Relaxed structures from a DFT study of the aqueous equilibrium [SbF3(H2O)2] + F⁻ ⇌ [SbF4(H2O)]⁻ + H2O

They can include metastable forms and fragments. Learned potentials proposed many of the starting structures.

A dissolved species (3 F, 2 H, 1 O and 1 Sb atoms, singlet), relaxed in B3LYP-D4 in a continuum of water:
7
pbc="F F F"
Sb -0.332 0.047 -1.102
F 0.901 -1.429 -0.642
F -1.603 -0.505 0.311
F -1.273 -1.259 -2.311
O 0.903 0.968 0.886
H 0.897 0.378 1.659
H 0.506 1.799 1.198

A dissolved species (3 F, 4 H, 2 O and 1 Sb atoms, singlet), relaxed in B3LYP-D4 in a continuum of water:
10
pbc="F F F"
Sb 0.656 -0.748 0.072
F -1.317 -0.632 -0.089
F 0.372 -2.209 1.428
F 0.6 -2.197 -1.322
O 0.404 0.659 -2.117
O 0.011 0.687 2.168
H -0.95 0.713 2.313
H -0.447 0.505 -2.561
H 0.407 1.609 -1.912
H 0.264 1.613 2.021

A dissolved species (3 F and 1 Sb atoms, singlet), relaxed in B3LYP-D4 in a continuum of water:
4
pbc="F F F"
Sb -0.69 0.009 0.498
F -0.295 -1.345 -0.877
F -0.183 1.437 -0.762
F 1.168 -0.101 1.141

A dissolved species (3 F, 2 H, 1 O and 1 Sb atoms, singlet), relaxed in B3LYP-D4 in a continuum of water:
7
pbc="F F F"
Sb 1.057 0.011 0.452
F 2.48 -1.393 0.693
F -0.199 -1.27 1.282
F 0.732 -0.768 -1.337
O -1.18 1.066 -0.019
H -1.798 0.491 -0.502
H -1.092 1.863 -0.569

A dissolved species with 12 outer waters (3 F, 28 H, 14 O and 1 Sb atoms, singlet), relaxed in B3LYP-D4 in a continuum of water:
46
pbc="F F F"
Sb 2.288 -1.369 1.79
F 0.707 -1.621 0.64
F 1.169 -2.407 3.177
F 2.805 -3.236 1.037
O 3.057 -0.581 -0.429
O 0.867 0.451 2.439
H 0.068 0.565 1.851
H 2.392 -0.814 -1.124
H 3.058 0.408 -0.42
H 1.372 1.307 2.399
O 1.108 -1.009 -2.34
H 0.441 -1.713 -2.135
H 1.331 -1.113 -3.276
O -1.311 3.121 -2.844
H -0.723 2.501 -2.339
H -0.736 3.853 -3.114
O 0.22 1.427 -1.371
H -0.328 1.169 -0.583
H 0.477 0.574 -1.794
O -3.31 3.976 -1.189
H -2.596 3.671 -1.806
H -4.14 3.81 -1.661
O -0.715 -2.903 -1.614
H -1.158 -3.397 -2.32
H -0.154 -3.568 -1.135
O -1.249 0.723 0.798
H -1.689 -0.153 0.641
H -1.968 1.381 0.967
O 0.87 -4.645 -0.237
H 1.595 -4.146 0.204
H 1.314 -5.301 -0.794
O 2.363 2.688 2.207
H 1.882 3.519 2.339
H 2.501 2.618 1.23
O -2.357 -1.751 0.389
H -2.053 -2.195 1.216
H -1.812 -2.155 -0.322
O -3.21 2.59 1.165
H -3.007 3.237 1.858
H -3.254 3.115 0.325
O -1.483 -2.888 2.779
H -0.52 -2.74 2.909
H -1.593 -3.85 2.808
O 2.646 2.141 -0.44
H 1.735 1.985 -0.814
H 3.1 2.725 -1.066

A dissolved species with 12 outer waters (3 F, 26 H, 13 O and 1 Sb atoms, singlet), relaxed in B3LYP-D4 in a continuum of water:
43
pbc="F F F"
Sb 2.791 -2.062 -2.075
F 3.085 -3.749 -3.182
F 1.744 -3.272 -0.879
F 1.226 -1.777 -3.28
O 1.646 -0.525 -0.748
H 0.66 -0.692 -0.636
H 1.733 0.422 -1.096
O -0.699 2.177 -2.811
H -1.109 2.58 -2.005
H -0.852 2.81 -3.529
O -0.96 -0.846 -0.496
H -1.249 -0.83 -1.441
H -1.302 -1.669 -0.065
O -2.964 -0.953 2.721
H -2.558 -0.166 2.284
H -2.638 -0.93 3.633
O 2.172 -0.706 1.98
H 1.736 -1.576 2.111
H 2.124 -0.591 1.004
O -1.565 3.197 -0.423
H -2.303 3.819 -0.34
H -1.751 2.457 0.214
O 0.909 -3.221 1.744
H 1.219 -4.006 2.221
H 1.254 -3.319 0.831
O -1.27 -0.514 -3.184
H -1.091 0.453 -3.123
H -0.394 -0.92 -3.332
O 0.689 1.48 2.558
H 0.739 1.699 3.501
H 1.231 0.654 2.436
O 1.822 1.934 -1.636
H 1.648 2.485 -0.832
H 1 2.037 -2.168
O -1.723 1.068 1.263
H -1.452 0.402 0.58
H -0.899 1.229 1.783
O 1.077 3.411 0.574
H 1.005 2.767 1.314
H 0.154 3.508 0.255
O -1.793 -2.899 1.093
H -0.89 -3.082 1.435
H -2.201 -2.285 1.746

A dissolved species (4 F and 1 Sb atoms, charge -1, singlet), relaxed in B3LYP-D4 in a continuum of water:
5
pbc="F F F"
Sb 0.361 -0.508 0.311
F 1.129 1.162 1.327
F -1.389 0.371 0.692
F 0.688 0.62 -1.301
F -0.789 -1.645 -1.03

A dissolved species (4 F, 2 H, 1 O and 1 Sb atoms, charge -1, singlet), relaxed in B3LYP-D4 in a continuum of water:
8
pbc="F F F"
Sb -0.108 -0.912 0.416
F -0.638 -2.783 -0.138
F -0.71 -0.276 -1.38
F -2.16 -0.652 0.872
F 1.684 -1.289 -0.649
O 0.298 1.808 0.397
H 1.053 2.014 0.971
H 0.58 2.091 -0.488

A dissolved species with 12 outer waters (4 F, 24 H, 12 O and 1 Sb atoms, charge -1, singlet), relaxed in B3LYP-D4 in a continuum of water:
41
pbc="F F F"
Sb -1.495 -0.722 1.483
F -1.299 -1.252 -0.416
F -0.112 0.746 0.872
F -2.306 -2.741 1.545
F 0.225 -1.697 1.961
O 2.997 1.122 -0.5
H 3.776 1.125 -1.077
H 2.218 1.01 -1.105
O 0.118 3.523 -1.889
H 0.844 3.738 -1.257
H 0.236 2.555 -2.029
O -2.006 -4.003 3.913
H -2.151 -3.555 3.049
H -2.83 -4.481 4.082
O 2.098 3.781 0.096
H 1.415 3.643 0.793
H 2.49 2.892 -0.045
O -1.979 3.503 -0.167
H -1.263 3.547 -0.859
H -2.609 4.203 -0.394
O -0.025 3.253 1.856
H -0.001 2.296 1.635
H -0.766 3.566 1.296
O 0.628 0.819 -1.77
H 0.223 0.641 -0.896
H 0.537 -0.014 -2.297
O 0.445 -1.527 -3.165
H 1.059 -1.577 -3.913
H 0.79 -2.183 -2.501
O -3.1 1.01 0.201
H -3.861 1.174 0.779
H -2.691 1.902 0.061
O 1.386 -3.218 -1.265
H 1.84 -2.613 -0.632
H 0.639 -3.615 -0.76
O 2.579 -1.495 0.58
H 1.769 -1.441 1.127
H 2.736 -0.583 0.249
O -0.766 -4.424 0.065
H -0.461 -5.093 0.697
H -1.326 -3.815 0.598

A dissolved species with 12 outer waters (4 F, 26 H, 13 O and 1 Sb atoms, charge -1, singlet), relaxed in B3LYP-D4 in a continuum of water:
44
pbc="F F F"
Sb 0.158 0.798 1.767
F -0.552 -0.743 2.926
F -0.16 -0.426 0.231
F -1.961 1.206 1.335
F 1.994 -0.285 1.761
O 0.966 2.095 -0.198
H 1.762 2.625 0.079
H 1.234 1.574 -1
O -0.445 -3.923 0.367
H -1.13 -3.447 0.905
H -0.743 -3.822 -0.55
O -1.505 -1.394 -1.893
H -1.022 -1.145 -1.08
H -1.486 -0.556 -2.417
O 2.017 -2.633 0.25
H 1.977 -1.809 0.777
H 1.148 -3.077 0.395
O 4.307 1.054 1.536
H 4.845 0.624 0.854
H 3.492 0.505 1.603
O -1.662 2.78 -0.915
H -0.698 2.772 -0.73
H -2.009 2.255 -0.166
O 3.155 3.385 0.698
H 3.668 2.585 0.979
H 3.694 3.807 0.011
O -3.485 -0.759 0.129
H -2.989 -0.999 -0.68
H -2.969 -0.019 0.514
O 1.402 -1.931 -2.356
H 0.425 -1.963 -2.348
H 1.664 -2.182 -1.435
O -1.199 1.085 -3.11
H -0.222 1.042 -3.022
H -1.47 1.682 -2.375
O 1.529 0.762 -2.494
H 1.578 -0.233 -2.455
H 2.281 1.051 -3.032
O -3.577 1.146 3.519
H -4.248 1.834 3.401
H -3.015 1.205 2.716
O -2.28 -2.577 1.892
H -2.788 -2.006 1.269
H -1.679 -1.945 2.34
